Relaxed structures from a DFT study of the reaction O-H* + SiMe3(NMe2) → O-SiMe3* + HNMe2 (first ligand exchange) on AlN(10-10), with one OH on each top Al and one H on each top N

They can include metastable forms and reference structures, such as a clean host or a free molecule. Learned potentials proposed many of the starting structures, and made any amorphous part.

A slab (Al48C3H32N48O12Si), relaxed in r2SCAN+rVV10 with the first 66 atoms held:
144
Lattice="10.556 0 0 -4.6852 8.7729 0 0 0 30" pbc="T T F"
H 3.759 1.331 6
H 6.495 2.793 6.001
H -1.322 4.256 6
H 1.415 5.717 6.001
H 4.154 7.18 6
H -3.665 8.642 6.001
O 1.744 0.235 6.521
O 4.482 1.697 6.521
O 7.219 3.159 6.521
O -0.599 4.622 6.521
O 2.139 6.083 6.521
O 4.877 7.546 6.521
H 8.129 1.276 7.295
H 0.311 2.738 7.295
H 3.049 4.2 7.295
H 5.787 5.662 7.295
H -2.032 7.125 7.295
H 0.706 8.587 7.295
Al 1.382 0.71 8.15
N 8.305 0.917 8.241
Al 4.12 2.172 8.15
N 0.487 2.38 8.241
Al 6.857 3.634 8.15
N 3.225 3.842 8.241
Al -0.961 5.096 8.15
N 5.963 5.304 8.241
Al 1.777 6.558 8.15
N -1.856 6.766 8.241
Al 4.515 8.021 8.15
N 0.882 8.228 8.241
Al 6.636 0.75 9.088
N 3.014 0.944 9.072
Al -1.182 2.212 9.088
N 5.751 2.406 9.072
Al 1.556 3.675 9.088
N 8.489 3.868 9.072
Al 4.293 5.137 9.088
N 0.671 5.33 9.072
Al -3.525 6.599 9.088
N 3.409 6.792 9.072
Al -0.787 8.061 9.088
N -4.409 8.254 9.072
Al 0 -0.001 10.861
N 6.924 0.212 10.868
Al 2.738 1.462 10.861
N -0.894 1.675 10.868
Al 5.475 2.924 10.861
N 1.844 3.137 10.868
Al -2.343 4.386 10.861
N 4.582 4.599 10.868
Al 0.395 5.848 10.861
N -3.237 6.061 10.868
Al 3.133 7.31 10.861
N -0.499 7.523 10.868
Al 5.278 0.001 11.768
N 1.645 0.212 11.762
Al 8.015 1.463 11.768
N 4.383 1.675 11.762
Al 0.197 2.925 11.768
N 7.121 3.137 11.762
Al 2.935 4.387 11.768
N -0.697 4.599 11.762
Al 5.673 5.849 11.768
N 2.041 6.061 11.762
Al -2.145 7.311 11.768
N 4.778 7.523 11.762
Al 1.37 0.731 13.553
N 8.296 0.945 13.554
Al 4.105 2.192 13.552
N 0.476 2.406 13.556
Al 6.844 3.657 13.552
N 3.21 3.866 13.555
Al -0.975 5.119 13.553
N 5.95 5.33 13.556
Al 1.762 6.58 13.552
N -1.867 6.793 13.562
Al 4.502 8.042 13.551
N 0.867 8.253 13.56
N 5.752 2.405 14.448
N 3.411 6.79 14.447
Al 6.649 0.733 14.45
N 3.016 0.941 14.455
Al -1.17 2.194 14.456
Al 1.565 3.656 14.457
N -2.066 3.868 14.455
Al 4.302 5.115 14.453
N 0.67 5.332 14.457
Al 7.041 6.579 14.46
Al -0.776 8.039 14.471
N -4.409 8.254 14.452
Al -0.01 0.021 16.23
N 6.936 0.219 16.228
Al 2.728 1.482 16.234
N -0.89 1.679 16.243
Al 5.463 2.942 16.228
N 1.841 3.136 16.242
Al -2.355 4.409 16.235
N 4.574 4.593 16.235
Al 0.386 5.869 16.239
N 7.313 6.06 16.248
Al 3.123 7.331 16.225
N -0.501 7.523 16.273
N 1.658 0.191 17.081
N 4.399 1.647 17.079
N 7.134 3.111 17.077
N -0.686 4.578 17.088
N 2.059 6.036 17.076
N 4.794 7.498 17.077
Al 8.03 1.442 17.157
Al 0.209 2.903 17.167
Al 2.942 4.361 17.166
Al 5.67 5.819 17.16
Al -2.148 7.288 17.188
Al 0.623 8.756 17.171
H 1.461 0.545 18.025
H 4.2 1.995 18.024
H 6.928 3.449 18.024
H -0.865 4.904 18.044
H 1.869 6.396 18.02
H 4.587 7.844 18.021
O 8.257 0.893 18.791
O 0.408 2.352 18.803
O 3.103 3.776 18.791
O 5.757 5.19 18.775
O -2.023 6.765 18.819
O 0.993 8.258 18.783
H 1.765 8.673 19.19
H 8.974 1.299 19.292
H 1.14 2.748 19.292
H 3.819 4.165 19.307
H 6.345 5.601 19.413
H 3.865 0.566 20.15
H 2.102 0.663 20.363
Si -1.794 7.082 20.412
H 0.595 6.488 20.463
C 3.013 0.151 20.69
H -0.414 5.077 20.834
C -0.292 6.152 21.001
H 6.341 6.942 21.08
H 7.149 5.378 21.317
C -3.278 6.463 21.382
H 3.144 0.385 21.75
H -0.118 6.297 22.07
H -3.137 6.694 22.442

A slab (Al48C3H32N48O12Si), relaxed in r2SCAN+rVV10 with the first 66 atoms held:
144
Lattice="10.556 0 0 -4.6852 8.7729 0 0 0 30" pbc="T T F"
H 3.759 1.331 6
H 6.495 2.793 6.001
H -1.322 4.256 6
H 1.415 5.717 6.001
H 4.154 7.18 6
H -3.665 8.642 6.001
O 1.744 0.235 6.521
O 4.482 1.697 6.521
O 7.219 3.159 6.521
O -0.599 4.622 6.521
O 2.139 6.083 6.521
O 4.877 7.546 6.521
H 8.129 1.276 7.295
H 0.311 2.738 7.295
H 3.048 4.2 7.295
H 5.787 5.662 7.295
H -2.032 7.125 7.295
H 0.706 8.587 7.295
Al 1.382 0.71 8.15
N 8.305 0.917 8.241
Al 4.12 2.172 8.15
N 0.487 2.38 8.241
Al 6.857 3.634 8.15
N 3.225 3.842 8.241
Al -0.961 5.096 8.15
N 5.963 5.304 8.241
Al 1.777 6.558 8.15
N -1.856 6.766 8.241
Al 4.515 8.02 8.15
N 0.882 8.228 8.241
Al 6.636 0.75 9.088
N 3.014 0.944 9.072
Al -1.182 2.212 9.088
N 5.751 2.406 9.072
Al 1.556 3.675 9.088
N 8.489 3.868 9.072
Al 4.293 5.137 9.088
N 0.671 5.33 9.072
Al -3.525 6.599 9.088
N 3.409 6.792 9.072
Al -0.787 8.061 9.088
N -4.409 8.254 9.072
N 6.924 0.212 10.868
Al 2.738 1.462 10.861
N -0.894 1.675 10.868
Al 5.475 2.924 10.861
N 1.844 3.137 10.868
Al -2.343 4.386 10.861
N 4.582 4.599 10.868
Al 0.395 5.848 10.861
N -3.237 6.061 10.868
Al 3.133 7.31 10.861
N -0.499 7.523 10.868
Al -4.685 8.772 10.861
Al 5.278 0 11.768
N 1.645 0.212 11.762
Al 8.015 1.463 11.768
N 4.383 1.674 11.762
Al 0.197 2.925 11.768
N 7.121 3.137 11.762
Al 2.935 4.387 11.768
N -0.697 4.599 11.762
Al 5.673 5.849 11.768
N 2.041 6.061 11.762
Al -2.145 7.311 11.768
N 4.778 7.523 11.762
Al 1.37 0.731 13.553
N 8.296 0.945 13.553
Al 4.105 2.192 13.552
N 0.476 2.406 13.556
Al 6.844 3.657 13.552
N 3.21 3.866 13.555
Al -0.975 5.119 13.553
N 5.95 5.33 13.556
Al 1.763 6.58 13.553
N -1.867 6.793 13.562
Al 4.502 8.043 13.551
N 0.867 8.253 13.56
Al 6.649 0.733 14.45
N 5.752 2.405 14.448
N 3.411 6.791 14.448
N 3.015 0.94 14.456
Al -1.169 2.194 14.456
Al 1.565 3.656 14.458
N -2.065 3.868 14.455
Al 4.302 5.115 14.452
N 0.67 5.331 14.456
Al 7.041 6.579 14.459
Al -0.775 8.039 14.472
N -4.408 8.254 14.453
Al -0.009 0.021 16.232
N 6.936 0.219 16.228
Al 2.728 1.482 16.235
N -0.889 1.678 16.243
Al 5.462 2.942 16.228
N 1.84 3.135 16.242
Al 8.2 4.409 16.234
N 4.574 4.594 16.235
Al 0.387 5.869 16.239
N 7.313 6.06 16.248
Al 3.123 7.332 16.225
N -0.501 7.523 16.273
N 1.659 0.19 17.084
N 4.399 1.647 17.08
N 7.134 3.111 17.076
N -0.685 4.576 17.086
N 2.059 6.036 17.076
N 4.794 7.498 17.077
Al 8.031 1.443 17.157
Al 0.209 2.902 17.167
Al 2.941 4.361 17.166
Al 5.67 5.819 17.16
Al -2.147 7.287 17.188
Al 0.624 8.757 17.17
H 1.46 0.544 18.027
H 4.2 1.995 18.025
H 6.928 3.447 18.024
H -0.865 4.904 18.041
H 1.869 6.395 18.02
H 4.589 7.843 18.022
O 8.26 0.897 18.792
O 0.405 2.353 18.804
O 3.102 3.774 18.791
O 5.753 5.191 18.776
O -2.017 6.756 18.815
O 0.997 8.261 18.782
H 1.769 8.677 19.188
H 8.982 1.3 19.287
H 1.135 2.75 19.296
H 3.816 4.166 19.307
H 6.339 5.599 19.417
H 3.922 0.483 20.262
H 0.658 6.409 20.386
Si -1.74 6.99 20.414
H 2.161 0.566 20.483
H -0.338 4.968 20.67
C 3.073 0.041 20.786
C -0.221 6.03 20.909
H 6.421 6.814 21.162
H 7.227 5.234 21.263
C -3.191 6.312 21.395
H 3.206 0.222 21.856
H -0.033 6.099 21.983
H -3.009 6.472 22.461

A slab (Al48C3H32N48O12Si), relaxed in r2SCAN+rVV10 with the first 66 atoms held:
144
Lattice="10.556 0 0 -4.6852 8.7729 0 0 0 30" pbc="T T F"
H 3.759 1.331 6
H 6.495 2.793 6.001
H -1.322 4.256 6
H 1.415 5.717 6.001
H 4.154 7.18 6
H -3.665 8.642 6.001
O 1.744 0.235 6.521
O 4.482 1.697 6.521
O 7.219 3.159 6.521
O -0.599 4.622 6.521
O 2.139 6.083 6.521
O 4.877 7.546 6.521
H 8.129 1.276 7.295
H 0.311 2.738 7.295
H 3.048 4.2 7.295
H 5.787 5.662 7.295
H -2.032 7.125 7.295
H 0.706 8.587 7.295
Al 1.382 0.71 8.15
N 8.305 0.917 8.241
Al 4.12 2.172 8.15
N 0.487 2.38 8.241
Al 6.857 3.634 8.15
N 3.225 3.842 8.241
Al -0.961 5.096 8.15
N 5.963 5.304 8.241
Al 1.777 6.558 8.15
N -1.856 6.766 8.241
Al 4.515 8.02 8.15
N 0.882 8.228 8.241
Al 6.636 0.75 9.088
N 3.014 0.944 9.072
Al -1.182 2.212 9.088
N 5.751 2.406 9.072
Al 1.556 3.675 9.088
N 8.489 3.868 9.072
Al 4.293 5.137 9.088
N 0.671 5.33 9.072
Al -3.525 6.599 9.088
N 3.409 6.792 9.072
Al -0.787 8.061 9.088
N -4.409 8.254 9.072
N 6.924 0.212 10.868
Al 2.738 1.462 10.861
N -0.894 1.675 10.868
Al 5.475 2.924 10.861
N 1.844 3.137 10.868
Al -2.343 4.386 10.861
N 4.582 4.599 10.868
Al 0.395 5.848 10.861
N -3.237 6.061 10.868
Al 3.133 7.31 10.861
N -0.499 7.523 10.868
Al -4.685 8.772 10.861
Al 5.278 0 11.768
N 1.645 0.212 11.762
Al 8.015 1.463 11.768
N 4.383 1.674 11.762
Al 0.197 2.925 11.768
N 7.121 3.137 11.762
Al 2.935 4.387 11.768
N -0.697 4.599 11.762
Al 5.673 5.849 11.768
N 2.041 6.061 11.762
Al -2.145 7.311 11.768
N 4.778 7.523 11.762
Al 1.37 0.731 13.553
N 8.296 0.945 13.553
Al 4.105 2.192 13.552
N 0.476 2.406 13.556
Al 6.844 3.657 13.552
N 3.21 3.865 13.555
Al -0.975 5.119 13.553
N 5.95 5.33 13.556
Al 1.763 6.58 13.552
N -1.867 6.793 13.562
Al 4.502 8.042 13.551
N 0.867 8.253 13.56
N 5.752 2.405 14.448
N 3.411 6.79 14.447
Al 6.649 0.733 14.45
N 3.015 0.941 14.455
Al -1.17 2.194 14.456
Al 1.565 3.656 14.458
N -2.066 3.868 14.455
Al 4.302 5.115 14.452
N 0.67 5.332 14.457
Al 7.041 6.579 14.46
Al -0.776 8.039 14.471
N -4.408 8.254 14.452
Al -0.009 0.021 16.231
N 6.936 0.218 16.228
Al 2.728 1.482 16.234
N -0.889 1.678 16.242
Al 5.463 2.942 16.228
N 1.841 3.136 16.242
Al 8.2 4.408 16.235
N 4.574 4.593 16.235
Al 0.386 5.87 16.239
N 7.313 6.06 16.248
Al 3.123 7.331 16.225
N -0.502 7.523 16.273
N 1.658 0.191 17.082
N 4.399 1.647 17.079
N 7.134 3.11 17.077
N -0.685 4.577 17.087
N 2.059 6.036 17.076
N 4.794 7.498 17.077
Al 8.031 1.442 17.157
Al 0.209 2.903 17.167
Al 2.942 4.361 17.166
Al 5.67 5.819 17.16
Al -2.148 7.288 17.189
Al 0.623 8.757 17.171
H 1.46 0.546 18.026
H 4.2 1.995 18.024
H 6.928 3.448 18.024
H -0.866 4.904 18.042
H 1.869 6.396 18.02
H 4.588 7.844 18.021
O 8.262 0.894 18.791
O 0.405 2.352 18.803
O 3.102 3.776 18.792
O 5.755 5.191 18.775
O -2.021 6.759 18.818
O 0.992 8.259 18.784
H 1.764 8.674 19.192
H 8.981 1.301 19.288
H 1.135 2.75 19.295
H 3.816 4.169 19.307
H 6.341 5.602 19.414
H 3.849 0.555 20.153
H 2.092 0.631 20.415
Si -1.786 7.059 20.413
H 0.608 6.48 20.458
C 3.016 0.125 20.711
H -0.39 5.053 20.797
C -0.279 6.125 20.986
H 6.355 6.919 21.095
H 7.155 5.347 21.305
C -3.265 6.43 21.384
H 3.175 0.347 21.77
H -0.11 6.249 22.058
H -3.117 6.646 22.445
